Relaxed point defects in HgZn3Te4 (Pmn21)

Each is one defect in a periodic cell, named by the atoms that it adds and removes. Nearby atoms may have rearranged, and its site needn't be the most stable one. Unless it was free, the lattice is the bulk crystal's, which may come from another functional.

One interstitial Se atom (Hg6SeTe24Zn18, charge -2), relaxed in r2SCAN+rVV10:
49
Lattice="0 7.551 -7.1916 8.721 0 -7.1916 -8.721 -7.551 -7.1916" pbc="T T T"
Te -0.004 1.037 -19.007
Zn -0.023 -1.394 -18.134
Zn 1.929 2.686 -17.974
Te -0.006 -1.331 -15.507
Te -4.459 -1.174 -15.224
Te 2.469 2.44 -15.22
Hg -0.045 -6.348 -14.566
Zn 2.212 -2.455 -14.636
Zn -2.229 -2.431 -14.604
Zn 6.473 5.002 -14.461
Zn 4.496 1.186 -14.301
Hg 0.009 1.337 -14.341
Zn -4.512 1.296 -14.248
Te 2.237 -2.441 -12.056
Te -2.223 -2.46 -12.025
Te -4.241 -6.095 -11.792
Te -6.605 -2.591 -11.823
Te 6.567 4.942 -11.828
Te 2.107 4.953 -11.801
Te 4.397 1.341 -11.703
Te -4.502 1.535 -11.666
Te -0.008 1.117 -11.522
Hg -4.35 -1.112 -10.865
Zn -6.423 -5.022 -10.841
Zn -1.926 -4.885 -10.796
Zn 0.017 -1.585 -10.83
Hg 4.436 -1.324 -10.761
Zn -2.155 2.484 -10.827
Zn 2.143 2.477 -10.839
Zn 6.526 2.537 -10.807
Hg 4.327 6.392 -10.824
Se 0.015 -3.795 -9.734
Te -6.468 -4.973 -8.23
Te -2.25 2.559 -8.185
Te 2.287 2.57 -8.198
Te 6.394 2.616 -8.214
Te -0.032 6.074 -8.249
Te -2.448 -5.129 -8.073
Te -4.246 -1.276 -8.064
Te 0.001 -1.177 -8.052
Te 4.309 -1.237 -7.962
Zn -2.105 -2.629 -7.263
Zn 2.094 -2.597 -7.255
Zn 2.163 5.002 -7.256
Zn 4.345 1.308 -7.211
Hg 0.013 1.335 -7.007
Te -2.014 -2.608 -4.604
Te 0.048 1.286 -4.232
Zn 0.045 -1.305 -3.672

One interstitial Se atom (Hg6SeTe24Zn18), loosely relaxed in r2SCAN+rVV10:
49
Lattice="0 7.551 -7.1916 8.721 0 -7.1916 -8.721 -7.551 -7.1916" pbc="T T T"
Te -0.008 1.146 -18.772
Zn 0.07 -1.345 -17.975
Zn 2.199 2.254 -18.018
Te 0.05 -1.491 -15.359
Te 2.255 2.491 -15.414
Te -4.331 -1.35 -15.168
Zn 2.21 -2.834 -14.615
Hg 0.018 -6.415 -14.38
Zn -2.147 -2.623 -14.436
Zn -4.351 1.191 -14.442
Zn 4.324 1.231 -14.416
Zn 6.584 4.929 -14.401
Hg -0.003 1.169 -14.302
Se 2.934 -3.579 -12.338
Te 2.039 -1.231 -11.955
Te -4.293 -6.199 -11.81
Te -1.96 -2.67 -11.802
Te -6.617 -2.634 -11.824
Te -4.271 1.146 -11.803
Te 4.479 1.679 -11.828
Te 2.068 5.03 -11.821
Te 6.708 5.039 -11.78
Te -0.086 1.412 -11.496
Zn -6.525 -5.129 -10.991
Zn -2.15 -5.077 -10.777
Hg -4.272 -1.483 -10.783
Zn -2.333 2.63 -10.833
Zn 2.203 2.595 -10.839
Zn 6.685 2.635 -10.814
Hg 4.379 6.261 -10.771
Zn -0.164 -1.186 -10.671
Hg 4.499 -0.842 -10.559
Te -6.435 -5.256 -8.395
Te -2.274 -5.049 -8.162
Te -2.32 2.514 -8.217
Te 2.301 2.473 -8.208
Te 6.49 2.49 -8.203
Te 0.009 6.058 -8.223
Te -0.055 -1.466 -8.116
Te -4.39 -1.309 -8.008
Te 4.384 -1.31 -7.859
Zn 2.149 -2.604 -7.263
Zn 2.177 4.931 -7.26
Zn -2.264 -2.593 -7.184
Hg -0.035 1.22 -7.24
Zn 4.394 1.251 -7.22
Te -2.208 -2.477 -4.556
Te -0.01 1.191 -4.443
Zn -0.047 -1.334 -3.659

One interstitial Se atom (Hg6SeTe24Zn18, charge +2), loosely relaxed in r2SCAN+rVV10:
49
Lattice="0 7.551 -7.1916 8.721 0 -7.1916 -8.721 -7.551 -7.1916" pbc="T T T"
Se -0.97 0.556 -19.165
Zn -0.01 -1.363 -17.921
Zn 2.462 2.954 -17.814
Te 0.082 -1.437 -15.323
Te 2.305 2.535 -15.3
Hg -0.159 -6.518 -14.982
Te -4.284 -1.293 -15.043
Zn 2.273 -2.551 -14.387
Zn -4.356 1.251 -14.42
Zn 4.396 1.256 -14.394
Zn 6.567 4.929 -14.372
Zn -2.087 -2.543 -14.3
Hg 0.015 1.192 -14.345
Te 0.286 -4.697 -12.14
Te -6.653 -2.554 -11.792
Te 2.374 -2.189 -11.762
Te -4.397 1.473 -11.789
Te 4.323 1.453 -11.786
Te 2.136 4.948 -11.767
Te -4.683 -6.257 -11.747
Te 6.623 4.942 -11.746
Te -1.856 -2.811 -11.643
Te -0.047 1.255 -11.556
Zn 2.129 2.515 -10.781
Zn 6.473 2.525 -10.799
Zn -2.184 2.568 -10.79
Zn -2.49 -5.47 -10.705
Zn -6.703 -4.975 -10.743
Zn 0.159 -1.206 -10.735
Hg 4.362 6.228 -10.651
Hg -4.686 -1.019 -10.615
Hg 4.761 -1.017 -10.621
Te 0.057 5.924 -8.251
Te -2.249 -5.065 -8.177
Te -2.265 2.516 -8.181
Te 2.277 2.48 -8.162
Te 6.352 2.609 -8.167
Te -6.45 -5.04 -8.129
Te 0.104 -1.401 -8.141
Te -4.25 -1.287 -7.934
Te 4.452 -1.266 -7.892
Zn -2.06 -2.587 -7.29
Zn 2.254 -2.554 -7.187
Zn 4.338 1.247 -7.159
Zn 2.261 4.927 -7.229
Hg -0.013 1.242 -7.111
Te -2.028 -2.59 -4.655
Te -0.088 1.22 -4.321
Zn 0.053 -1.349 -3.689

One interstitial Se atom (Hg6SeTe24Zn18, charge -1, atomic moments summing to 0.7 μB), relaxed in r2SCAN+rVV10:
49
Lattice="0 7.551 -7.1916 8.721 0 -7.1916 -8.721 -7.551 -7.1916" pbc="T T T"
Te -0.468 1.261 -18.339
Zn 2.178 2.412 -18.14
Zn -0.099 -1.285 -17.938
Te 2.291 2.501 -15.453
Te -0.017 -1.422 -15.308
Te -4.341 -1.193 -15.163
Zn 2.19 -2.583 -14.482
Hg -0.069 1.289 -14.456
Zn -2.223 -2.539 -14.401
Zn 4.393 1.311 -14.434
Zn 6.592 5.029 -14.41
Hg -0.045 -6.134 -14.237
Zn -4.596 1.329 -14.214
Se -6.631 0.873 -12.81
Te -4.526 -6.182 -11.875
Te 2.103 -2.654 -11.834
Te -2.111 -2.577 -11.77
Te -6.678 -2.41 -11.838
Te 4.435 1.328 -11.786
Te 6.624 4.933 -11.77
Te 2.119 4.966 -11.822
Te 0.236 1.163 -11.621
Te -3.89 1.466 -11.534
Zn -6.599 -4.842 -11.051
Zn 0.037 -1.371 -10.845
Hg 4.36 -1.356 -10.786
Zn 2.316 2.53 -10.827
Zn 6.588 2.48 -10.842
Hg 4.385 6.313 -10.759
Zn -2.588 -4.925 -10.708
Hg -4.344 -1.191 -10.735
Zn -1.733 2.594 -10.739
Te -6.429 -4.867 -8.505
Te 0.009 -1.442 -8.213
Te 2.3 2.612 -8.2
Te 6.453 2.556 -8.191
Te -0.023 6.228 -8.21
Te -2.459 -4.99 -8.074
Te -2.191 2.587 -8.149
Te 4.372 -1.276 -7.981
Te -4.344 -1.227 -7.922
Zn 2.186 -2.603 -7.271
Zn 4.353 1.271 -7.286
Zn 2.154 5.121 -7.268
Zn -2.187 -2.546 -7.197
Hg 0.053 1.201 -7.204
Te -1.993 -2.552 -4.572
Te 0.028 1.228 -4.415
Zn 0.074 -1.281 -3.622

One interstitial Se atom (Hg6SeTe24Zn18, charge +1, atomic moments summing to 0.6 μB), loosely relaxed in r2SCAN+rVV10:
49
Lattice="0 7.551 -7.1916 8.721 0 -7.1916 -8.721 -7.551 -7.1916" pbc="T T T"
Te -0.024 1.139 -18.763
Zn 0.055 -1.369 -17.989
Zn 2.179 2.248 -18.006
Te 0.032 -1.488 -15.362
Te 2.249 2.495 -15.41
Te -4.333 -1.346 -15.164
Zn 2.224 -2.786 -14.663
Hg -0.019 -6.439 -14.367
Zn -2.159 -2.628 -14.433
Zn -4.341 1.183 -14.44
Zn 4.322 1.227 -14.438
Zn 6.556 4.927 -14.418
Hg -0.022 1.175 -14.336
Se 2.936 -3.532 -12.318
Te 2.006 -1.208 -12.033
Te -4.305 -6.189 -11.797
Te -1.945 -2.651 -11.804
Te -6.605 -2.614 -11.821
Te -4.288 1.182 -11.8
Te 4.425 1.589 -11.821
Te 2.103 5.018 -11.823
Te 6.683 4.984 -11.792
Te -0.102 1.41 -11.521
Zn -6.508 -5.085 -10.941
Zn -2.156 -5.064 -10.78
Hg -4.258 -1.462 -10.805
Zn -2.337 2.606 -10.798
Zn 2.168 2.595 -10.826
Zn 6.654 2.576 -10.809
Hg 4.402 6.276 -10.763
Zn -0.176 -1.144 -10.66
Hg 4.649 -0.919 -10.576
Te -6.451 -5.243 -8.329
Te -2.284 -5.041 -8.168
Te -2.309 2.503 -8.195
Te 2.293 2.484 -8.208
Te 6.478 2.486 -8.196
Te -0.002 6.049 -8.219
Te -0.045 -1.444 -8.118
Te -4.368 -1.299 -8.028
Te 4.355 -1.302 -7.88
Zn 2.135 -2.609 -7.26
Zn 2.173 4.937 -7.261
Zn -2.247 -2.588 -7.212
Hg -0.013 1.231 -7.202
Zn 4.377 1.266 -7.214
Te -2.12 -2.526 -4.584
Te 0.015 1.2 -4.41
Zn 0.007 -1.329 -3.65
